Relaxed surfaces of InVRu2 (Fm-3m)

Miller indices refer to the conventional cell with roughly a = 6.2 Å. A slab's termination, or an adsorbate's site, needn't be the most stable one. Unless it was free, the lattice is the bulk crystal's, which may come from another functional.

A (110) slab (4 In, 8 Ru and 4 V atoms), relaxed in r2SCAN:
16
Lattice="4.3748 0 0 0 6.1869 0 0 0 21.1222" pbc="T T F"
In 0 0 6.769
Ru 2.187 1.525 7.415
Ru 2.187 4.662 7.415
V 0 3.093 7.543
V 2.187 0 9.289
Ru 0 1.503 9.343
Ru 0 4.684 9.343
In 2.187 3.093 9.579
In 0 0 11.543
Ru 2.187 1.591 11.779
V 0 3.093 11.833
Ru 2.187 4.596 11.779
V 2.187 0 13.579
Ru 0 1.568 13.707
Ru 0 4.619 13.707
In 2.187 3.093 14.353

A (110) slab with H2O added as an adsorbate (2 H, 8 In, 1 O, 16 Ru and 8 V atoms), relaxed in r2SCAN with the first 16 atoms held:
35
Lattice="4.3748 6.1869 0 -4.3748 6.1869 0 0 0 21.1222" pbc="T T F"
In 0 0 5.519
In 0 6.187 5.519
Ru -2.187 4.662 6.165
Ru 2.187 4.662 6.165
Ru -2.187 7.712 6.165
Ru 2.187 7.712 6.165
V 0 3.093 6.293
V 0 9.28 6.293
V -2.187 6.187 8.039
V 2.187 6.187 8.039
Ru 0 1.503 8.093
Ru 0 4.684 8.093
Ru 0 7.689 8.093
Ru 0 10.871 8.093
In -2.187 3.093 8.329
In 2.187 3.093 8.329
In 0.03 6.187 10.287
In 4.358 6.187 10.295
V 0.007 3.083 10.547
Ru -2.174 4.615 10.515
Ru 2.189 4.597 10.539
Ru -2.174 7.759 10.515
Ru 2.189 7.777 10.539
V 0.007 9.291 10.547
V -2.164 6.187 12.322
Ru -0.007 1.608 12.413
Ru -0.007 10.766 12.413
Ru 0.024 4.632 12.452
V 2.13 6.187 12.482
Ru 0.024 7.742 12.452
In -2.183 3.139 13.063
In -2.183 9.235 13.063
O 2.491 6.187 14.622
H 3.028 5.405 14.834
H 3.028 6.968 14.834

A (110) slab with H2O added as an adsorbate (2 H, 8 In, 1 O, 16 Ru and 8 V atoms), relaxed in r2SCAN with the first 16 atoms held:
35
Lattice="4.3748 6.1869 0 -4.3748 6.1869 0 0 0 21.1222" pbc="T T F"
In 0 0 5.519
In 0 6.187 5.519
Ru -2.187 4.662 6.165
Ru 2.187 4.662 6.165
Ru -2.187 7.712 6.165
Ru 2.187 7.712 6.165
V 0 3.093 6.293
V 0 9.28 6.293
V -2.187 6.187 8.039
V 2.187 6.187 8.039
Ru 0 1.503 8.093
Ru 0 4.684 8.093
Ru 0 7.689 8.093
Ru 0 10.871 8.093
In -2.187 3.093 8.329
In 2.187 3.093 8.329
In 0.001 0.014 10.29
In 0 6.192 10.298
Ru -2.19 4.6 10.525
Ru 2.193 4.6 10.522
Ru -2.155 7.789 10.544
Ru 2.155 7.787 10.543
V 0.004 3.084 10.569
V 0 9.319 10.592
V -2.175 6.189 12.328
V 2.181 6.188 12.326
Ru 0.007 1.559 12.445
Ru 0.005 4.577 12.432
Ru -0.001 10.809 12.459
Ru 0.006 7.627 12.577
In -2.175 9.274 13.073
In 2.185 9.278 13.06
H 0.016 6.171 14.865
O -0.092 7.133 14.9
H 0.737 7.471 15.26

A (110) slab with NH3 added as an adsorbate (3 H, 8 In, 1 N, 16 Ru and 8 V atoms), relaxed in r2SCAN with the first 16 atoms held:
36
Lattice="4.3748 6.1869 0 -4.3748 6.1869 0 0 0 21.1222" pbc="T T F"
In 0 0 5.519
In 0 6.187 5.519
Ru -2.187 4.662 6.165
Ru 2.187 4.662 6.165
Ru -2.187 7.712 6.165
Ru 2.187 7.712 6.165
V 0 3.093 6.293
V 0 9.28 6.293
V -2.187 6.187 8.039
V 2.187 6.187 8.039
Ru 0 1.503 8.093
Ru 0 4.684 8.093
Ru 0 7.689 8.093
Ru 0 10.871 8.093
In -2.187 3.093 8.329
In 2.187 3.093 8.329
In -0.001 6.181 10.3
In -0.002 12.354 10.288
Ru -2.15 4.582 10.544
Ru 2.146 4.581 10.546
Ru -2.193 7.772 10.52
Ru 2.19 7.771 10.52
V -0.001 3.027 10.584
V 0.001 9.273 10.581
V -2.172 6.179 12.324
V 2.173 6.172 12.327
Ru -0.004 7.823 12.429
Ru 0 1.571 12.46
Ru 0 10.839 12.452
Ru -0.001 4.814 12.632
In -2.173 3.114 13.045
In 2.171 3.12 13.049
N -0.041 5.173 14.847
H 0.617 5.898 15.109
H -0.958 5.465 15.164
H 0.205 4.322 15.34

A (110) slab with NH3 added as an adsorbate (3 H, 8 In, 1 N, 16 Ru and 8 V atoms), relaxed in r2SCAN with the first 16 atoms held:
36
Lattice="4.3748 6.1869 0 -4.3748 6.1869 0 0 0 21.1222" pbc="T T F"
In 0 0 5.519
In 0 6.187 5.519
Ru -2.187 4.662 6.165
Ru 2.187 4.662 6.165
Ru -2.187 7.712 6.165
Ru 2.187 7.712 6.165
V 0 3.093 6.293
V 0 9.28 6.293
V -2.187 6.187 8.039
V 2.187 6.187 8.039
Ru 0 1.503 8.093
Ru 0 4.684 8.093
Ru 0 7.689 8.093
Ru 0 10.871 8.093
In -2.187 3.093 8.329
In 2.187 3.093 8.329
In -4.346 6.187 10.291
In -0.028 6.187 10.296
V 0.005 3.1 10.549
Ru -2.19 4.592 10.536
Ru 2.193 4.619 10.511
Ru -2.19 7.781 10.536
Ru 2.193 7.755 10.512
V 0.004 9.274 10.549
V 2.201 6.188 12.319
Ru -0.016 4.585 12.418
Ru -0.016 7.79 12.417
Ru 0.016 1.563 12.451
V -2.241 6.185 12.498
Ru 0.018 10.813 12.452
In 2.183 3.144 13.05
In 2.183 9.231 13.052
N -1.926 6.195 14.686
H -1.465 5.353 15.018
H -1.39 7.002 14.993
H -2.848 6.245 15.115
